Relaxed surfaces of Mg3InN (Pm-3m)

Miller indices refer to the conventional cell with roughly a = 4.4 Å. A slab's termination, or an adsorbate's site, needn't be the most stable one. Unless it was free, the lattice is the bulk crystal's, which may come from another functional.

A (100) slab with N added as an adsorbate (In4Mg12N5), relaxed in RPBE with the first 10 atoms held:
21
Lattice="4.4464 4.4464 0 -4.4464 4.4464 0 0 0 21.0097" pbc="T T F"
In 0 0 5.685
In 0 4.446 5.685
Mg -2.223 2.223 5.969
Mg 2.223 2.223 5.969
N -2.223 2.223 8.143
Mg 0 2.223 8.143
N 2.223 2.223 8.143
Mg -2.223 4.446 8.143
Mg 2.223 4.446 8.143
Mg 0 6.67 8.143
In 0 0 10.361
Mg -2.223 2.223 10.4
Mg 2.223 2.223 10.4
In 0 4.446 10.408
N -2.223 2.223 12.546
N 2.224 2.223 12.546
N 0.001 0 12.601
Mg 0 2.06 12.683
Mg -2.386 4.446 12.683
Mg 2.387 4.446 12.684
Mg 0 6.833 12.683

A (100) slab with N added as an adsorbate (In4Mg12N5), relaxed in RPBE with the first 10 atoms held:
21
Lattice="4.4464 4.4464 0 -4.4464 4.4464 0 0 0 21.0097" pbc="T T F"
N -2.223 2.223 5.943
N 2.223 2.223 5.943
Mg 0 2.223 5.958
Mg -2.223 4.446 5.958
Mg 2.223 4.446 5.958
Mg 0 6.67 5.958
In 0 0 8.143
Mg -2.223 2.223 8.143
Mg 2.223 2.223 8.143
In 0 4.446 8.143
Mg 0 2.223 10.281
Mg 2.223 4.446 10.292
Mg 0 6.67 10.281
N 2.223 2.274 10.377
N 2.223 6.619 10.377
Mg -2.223 4.446 10.485
Mg -2.223 2.355 12.503
Mg -2.223 6.538 12.503
N -2.223 4.446 12.7
In 0.076 4.446 12.984
In 4.371 4.446 12.984

A (100) slab with O added as an adsorbate (In4Mg12N4O), relaxed in RPBE with the first 10 atoms held:
21
Lattice="4.4464 4.4464 0 -4.4464 4.4464 0 0 0 21.0097" pbc="T T F"
In 0 0 5.685
In 0 4.446 5.685
Mg -2.223 2.223 5.969
Mg 2.223 2.223 5.969
N -2.223 2.223 8.143
Mg 0 2.223 8.143
N 2.223 2.223 8.143
Mg -2.223 4.446 8.143
Mg 2.223 4.446 8.143
Mg 0 6.67 8.143
In 0 0 10.224
In 0 4.446 10.445
Mg -2.223 2.223 10.455
Mg 2.223 2.223 10.455
N -2.223 2.223 12.618
N 2.223 2.223 12.618
Mg 0 2.032 12.777
Mg -2.414 4.446 12.777
Mg 2.414 4.446 12.777
Mg 0 6.861 12.777
O 0 0 13.091

A (100) slab with CO added as an adsorbate (CIn4Mg12N4O), relaxed in RPBE with the first 10 atoms held:
22
Lattice="4.4464 4.4464 0 -4.4464 4.4464 0 0 0 21.0097" pbc="T T F"
In 0 0 5.685
In 0 4.446 5.685
Mg -2.223 2.223 5.969
Mg 2.223 2.223 5.969
N -2.223 2.223 8.143
Mg 0 2.223 8.143
N 2.223 2.223 8.143
Mg -2.223 4.446 8.143
Mg 2.223 4.446 8.143
Mg 0 6.67 8.143
Mg 2.208 2.232 10.279
Mg -2.192 2.2 10.408
In -0.002 8.88 10.417
In -0.006 4.465 10.524
N -2.195 2.215 12.665
Mg -2.2 4.282 12.696
Mg 0.141 6.644 12.725
Mg -0.095 2.273 12.828
Mg 2.212 4.602 12.822
C 1.907 2.623 13.787
N -2.871 5.833 13.778
O -1.252 7.556 13.857

A (100) slab with CO added as an adsorbate (CIn4Mg12N4O), relaxed in RPBE with the first 10 atoms held:
22
Lattice="4.4464 4.4464 0 -4.4464 4.4464 0 0 0 21.0097" pbc="T T F"
In 0 0 5.685
In 0 4.446 5.685
Mg -2.223 2.223 5.969
Mg 2.223 2.223 5.969
N -2.223 2.223 8.143
Mg 0 2.223 8.143
N 2.223 2.223 8.143
Mg -2.223 4.446 8.143
Mg 2.223 4.446 8.143
Mg 0 6.67 8.143
Mg 2.193 6.665 10.281
In -0.019 0.02 10.445
Mg -2.173 6.673 10.399
In 0.014 4.423 10.49
Mg -2.239 4.615 12.502
Mg 2.3 4.224 12.617
N -2.189 6.637 12.678
Mg 0.066 2.178 12.864
Mg -0.099 6.553 13.249
N -2.721 3.15 13.734
C 2.32 6.448 13.802
O 1.49 5.348 14.009

A (100) slab with C added as an adsorbate (CIn4Mg12N4), relaxed in RPBE with the first 10 atoms held:
21
Lattice="4.4464 4.4464 0 -4.4464 4.4464 0 0 0 21.0097" pbc="T T F"
N -2.223 2.223 5.943
N 2.223 2.223 5.943
Mg 0 2.223 5.958
Mg -2.223 4.446 5.958
Mg 2.223 4.446 5.958
Mg 0 6.67 5.958
In 0 0 8.143
Mg -2.223 2.223 8.143
Mg 2.223 2.223 8.143
In 0 4.446 8.143
Mg 0 2.223 10.296
N 2.223 2.299 10.35
Mg 2.223 4.446 10.31
N 2.223 6.594 10.35
Mg 0 6.67 10.296
Mg -2.223 4.446 10.489
Mg -2.223 2.26 12.513
Mg -2.223 6.633 12.513
C -2.223 4.446 12.815
In -4.442 4.446 12.993
In -0.005 4.446 12.993

A (100) slab with C added as an adsorbate (CIn4Mg12N4), relaxed in RPBE with the first 10 atoms held:
21
Lattice="4.4464 4.4464 0 -4.4464 4.4464 0 0 0 21.0097" pbc="T T F"
In 0 0 5.685
In 0 4.446 5.685
Mg -2.223 2.223 5.969
Mg 2.223 2.223 5.969
N -2.223 2.223 8.143
Mg 0 2.223 8.143
N 2.223 2.223 8.143
Mg -2.223 4.446 8.143
Mg 2.223 4.446 8.143
Mg 0 6.67 8.143
Mg -2.218 2.223 10.336
Mg 2.214 2.223 10.299
In 0.003 4.457 10.569
In 0.003 8.882 10.569
Mg -2.224 4.308 12.547
Mg 2.222 4.585 12.547
N -2.209 2.223 12.676
Mg -0.126 2.223 12.702
Mg 0.156 6.67 12.729
C 1.735 2.223 14.011
N -1.524 6.67 14.142

A (100) slab with Cl added as an adsorbate (ClIn4Mg12N4), relaxed in RPBE with the first 10 atoms held:
21
Lattice="4.4464 4.4464 0 -4.4464 4.4464 0 0 0 21.0097" pbc="T T F"
In 0 0 5.685
In 0 4.446 5.685
Mg -2.223 2.223 5.969
Mg 2.223 2.223 5.969
N -2.223 2.223 8.143
Mg 0 2.223 8.143
N 2.223 2.223 8.143
Mg -2.223 4.446 8.143
Mg 2.223 4.446 8.143
Mg 0 6.67 8.143
In 0 0 10.257
Mg 2.223 2.223 10.396
In -0.001 4.446 10.411
Mg 2.223 6.669 10.396
N 2.222 2.222 12.543
N 2.222 6.668 12.543
Mg -0.001 2.197 12.668
Mg -2.249 4.445 12.668
Mg 2.245 4.445 12.668
Mg -0.001 6.692 12.668
Cl 4.445 4.445 14.252
